Relaxed structures: Mg4Ag4Ga4Se11I

A second I atom was put on Se sites at different distances from the first, in I-doped MgAgGaSe3. All runs used one cell of 24 atoms, in which the atoms and the lattice relaxed.

Mg4Ag4Ga4Se11I (Cm), relaxed in r2SCAN:
{"group": "Cm", "cell": {"a": 11.83, "b": 8.625, "c": 13.745, "beta": 115.32}, "sites": [["Ag", "2a", 0.2464, 0.5, 0.5035], ["Ag", "2a", 0.2915, 0, 0.5324], ["Ag", "4b", 0.2499, 0.2476, 0.9939], ["Ga", "2a", 0.4124, 0.5, 0.8352], ["Ga", "2a", 0.416, 0, 0.8399], ["Ga", "4b", 0.4047, 0.2263, 0.339], ["I", "2a", 0.0321, 0, 0.3334], ["Mg", "2a", 0.0859, 0.5, 0.1687], ["Mg", "2a", 0.0905, 0, 0.1481], ["Mg", "4b", 0.0891, 0.2499, 0.6751], ["Se", "2a", 0.025, 0.5, 0.3323], ["Se", "2a", 0.2099, 0.5, 0.68], ["Se", "2a", 0.213, 0, 0.6843], ["Se", "2a", 0.3772, 0.5, 0.9941], ["Se", "2a", 0.3832, 0, 0.9998], ["Se", "4b", 0.0214, 0.2492, 0.8319], ["Se", "4b", 0.2138, 0.2524, 0.1773], ["Se", "4b", 0.3836, 0.2579, 0.5013]]}

Mg4Ag4Ga4Se11I (Cm), relaxed in PBEsol:
{"group": "Cm", "cell": {"a": 11.714, "b": 8.59, "c": 13.632, "beta": 115.22}, "sites": [["Ag", "2a", 0.2458, 0.5, 0.5024], ["Ag", "2a", 0.2899, 0, 0.5271], ["Ag", "4b", 0.251, 0.2477, 0.9953], ["Ga", "2a", 0.4128, 0.5, 0.836], ["Ga", "2a", 0.4161, 0, 0.8394], ["Ga", "4b", 0.4049, 0.2274, 0.3399], ["I", "2a", 0.0348, 0, 0.3354], ["Mg", "2a", 0.0841, 0.5, 0.1677], ["Mg", "2a", 0.0904, 0, 0.1467], ["Mg", "4b", 0.09, 0.2495, 0.6758], ["Se", "2a", 0.0271, 0.5, 0.3344], ["Se", "2a", 0.2106, 0.5, 0.678], ["Se", "2a", 0.2142, 0, 0.6803], ["Se", "2a", 0.3729, 0.5, 0.9945], ["Se", "2a", 0.3783, 0, 0.9988], ["Se", "4b", 0.0244, 0.249, 0.8352], ["Se", "4b", 0.2144, 0.2535, 0.1753], ["Se", "4b", 0.3807, 0.2592, 0.5025]]}

Mg2Ag2Ga2Se5I (P1), close pair, relaxed in r2SCAN:
24
Lattice="2.5594 -4.0946 -5.4216 2.7043 4.1976 -5.4359 11.7083 -3.9689 5.4819" pbc="T T T"
Ag 5.429 0.019 -10.739
Se 8.451 -2.105 -7.877
Mg 5.863 -1.92 -7.236
Se 12.609 -1.809 -5.779
Se 4.915 -0.037 -5.845
Ag 9.924 -2.185 -5.709
I 9.89 0.397 -4.064
Ga 6.753 -0.29 -3.969
Se 8.758 -3.645 -3.74
Ga 13.809 -1.806 -3.676
Ga 6.454 -4.365 -3.628
Se 12.932 -3.875 -2.502
I 5.542 -2.365 -1.941
Mg 10.392 -3.926 -1.768
Mg 2.707 -2.143 -1.651
Mg 11.023 0.289 -1.607
Se 10.151 -1.77 -0.367
Se 2.775 0.062 -0.308
Ag 14.011 -4.011 -0.101
Ag 7.714 -1.098 0.297
Se 13.44 -6.054 1.471
Se 13.633 -1.918 1.485
Ga 11.297 -1.823 1.785
Se 10.771 -3.91 3.105

Mg2Ag2Ga2Se5I (P1), close pair, relaxed in PBEsol:
24
Lattice="2.5121 -4.0505 -5.3667 2.6868 4.1974 -5.3995 11.5326 -3.9148 5.4372" pbc="T T T"
Mg 5.816 -1.841 -7.198
Se 4.89 0.012 -5.763
Ag 9.762 -2.101 -5.659
Se 12.38 -1.743 -5.742
Ag 2.829 4.067 -5.296
I 9.734 0.452 -4.063
Ga 6.723 -0.337 -3.886
Se 8.627 -3.493 -3.721
Ga 13.616 -1.736 -3.662
Ga 6.346 -4.286 -3.583
Se 5.877 1.977 -2.465
Se 12.778 -3.785 -2.443
I 5.471 -2.322 -1.851
Mg 10.245 -3.874 -1.759
Mg 2.622 -2.084 -1.623
Mg 10.87 0.312 -1.594
Se 9.934 -1.72 -0.362
Se 2.703 0.127 -0.304
Ag 13.851 -3.982 -0.094
Ag 7.533 -1.069 0.319
Se 13.266 -5.995 1.416
Se 13.468 -1.892 1.419
Ga 11.13 -1.767 1.758
Se 10.634 -3.852 3.088

Mg2Ag2Ga2Se5I (Cm), middle pair, relaxed in r2SCAN:
{"group": "Cm", "cell": {"a": 11.663, "b": 8.959, "c": 13.793, "beta": 114.94}, "sites": [["Ag", "2a", 0.2405, 0.5, 0.487], ["Ag", "2a", 0.2686, 0, 0.4718], ["Ag", "4b", 0.2393, 0.2274, 0.0036], ["Ga", "2a", 0.0763, 0.5, 0.1669], ["Ga", "2a", 0.1348, 0, 0.1963], ["Ga", "4b", 0.0656, 0.2736, 0.6578], ["I", "2a", 0.1927, 0, 0.6666], ["I", "2a", 0.3861, 0.5, 0.0013], ["Mg", "2a", 0.4132, 0.5, 0.8124], ["Mg", "2a", 0.4369, 0, 0.8476], ["Mg", "4b", 0.4187, 0.2573, 0.3272], ["Se", "2a", 0.0192, 0.5, 0.3174], ["Se", "2a", 0.0342, 0, 0.3243], ["Se", "2a", 0.1853, 0.5, 0.66], ["Se", "2a", 0.3815, 0, 0.0049], ["Se", "4b", 0.0291, 0.2503, 0.8182], ["Se", "4b", 0.1937, 0.2733, 0.1722], ["Se", "4b", 0.3787, 0.2576, 0.4984]]}

Mg2Ag2Ga2Se5I (Cm), middle pair, relaxed in PBEsol:
{"group": "Cm", "cell": {"a": 11.562, "b": 8.902, "c": 13.669, "beta": 114.97}, "sites": [["Ag", "2a", 0.2531, 0.5, 0.51], ["Ag", "2a", 0.2926, 0, 0.5253], ["Ag", "4b", 0.2402, 0.2657, 0.9979], ["Ga", "2a", 0.4103, 0.5, 0.8351], ["Ga", "2a", 0.4374, 0, 0.8002], ["Ga", "4b", 0.4082, 0.227, 0.343], ["I", "2a", 0.0288, 0, 0.3362], ["I", "2a", 0.3825, 0, 0.9953], ["Mg", "2a", 0.0883, 0, 0.1512], ["Mg", "2a", 0.1009, 0.5, 0.1862], ["Mg", "4b", 0.091, 0.2453, 0.6737], ["Se", "2a", 0.0278, 0.5, 0.3415], ["Se", "2a", 0.204, 0.5, 0.68], ["Se", "2a", 0.2078, 0, 0.6738], ["Se", "2a", 0.371, 0.5, 0.9957], ["Se", "4b", 0.0237, 0.2304, 0.8319], ["Se", "4b", 0.2117, 0.2495, 0.1795], ["Se", "4b", 0.377, 0.2572, 0.503]]}

Mg2Ag2Ga2Se5I (Cc), far pair, relaxed in r2SCAN:
{"group": "Cc", "cell": {"a": 11.527, "b": 9.086, "c": 13.758, "beta": 114.76}, "sites": [["Ag", "4a", 0.329, 0.1253, 0.9711], ["Ag", "4a", 0.3744, 0.3712, 0.4991], ["Ga", "4a", 0.2132, 0.1021, 0.6602], ["Ga", "4a", 0.2193, 0.3524, 0.1655], ["I", "4a", 0.0993, 0.3777, 0.6673], ["Mg", "4a", 0.0338, 0.3764, 0.8484], ["Mg", "4a", 0.0377, 0.1263, 0.3293], ["Se", "4a", 0.1038, 0.1275, 0.1683], ["Se", "4a", 0.2457, 0.1293, 0.4992], ["Se", "4a", 0.252, 0.3812, 0.0048], ["Se", "4a", 0.4165, 0.1257, 0.8192], ["Se", "4a", 0.4213, 0.3757, 0.3232]]}

Mg2Ag2Ga2Se5I (started in Cc), far pair, relaxed in PBEsol:
24
Lattice="2.4483 -4.4975 -5.178 2.4483 4.4975 -5.178 11.2223 -4.4976 5.3459" pbc="T T T"
Se 8.125 -2.234 -7.456
Mg 5.577 -2.24 -6.843
Se 5.083 -0.012 -5.562
Se 11.898 -2.267 -5.516
Ag 2.458 4.467 -5.183
Ag 9.294 -2.218 -5.099
Ag 2.577 -0.002 -4.742
Se 1.85 2.294 -3.877
Se 8.648 -4.435 -3.849
Se 8.685 -0.046 -3.793
Ga 6.278 -4.691 -3.497
Ga 6.313 0.202 -3.455
Ga 13.114 -2.055 -3.413
I 5.663 -2.256 -2.223
I 12.499 -4.49 -2.139
Mg 2.835 -2.252 -1.613
Mg 9.964 -0.009 -1.581
Mg 9.671 -4.494 -1.529
Se 2.615 0.019 -0.422
Se 9.47 -2.237 -0.299
Ag 6.964 -2.247 0.52
Se 13.035 -6.809 1.413
Ga 10.7 -2.451 1.807
Se 10.063 -4.513 2.985
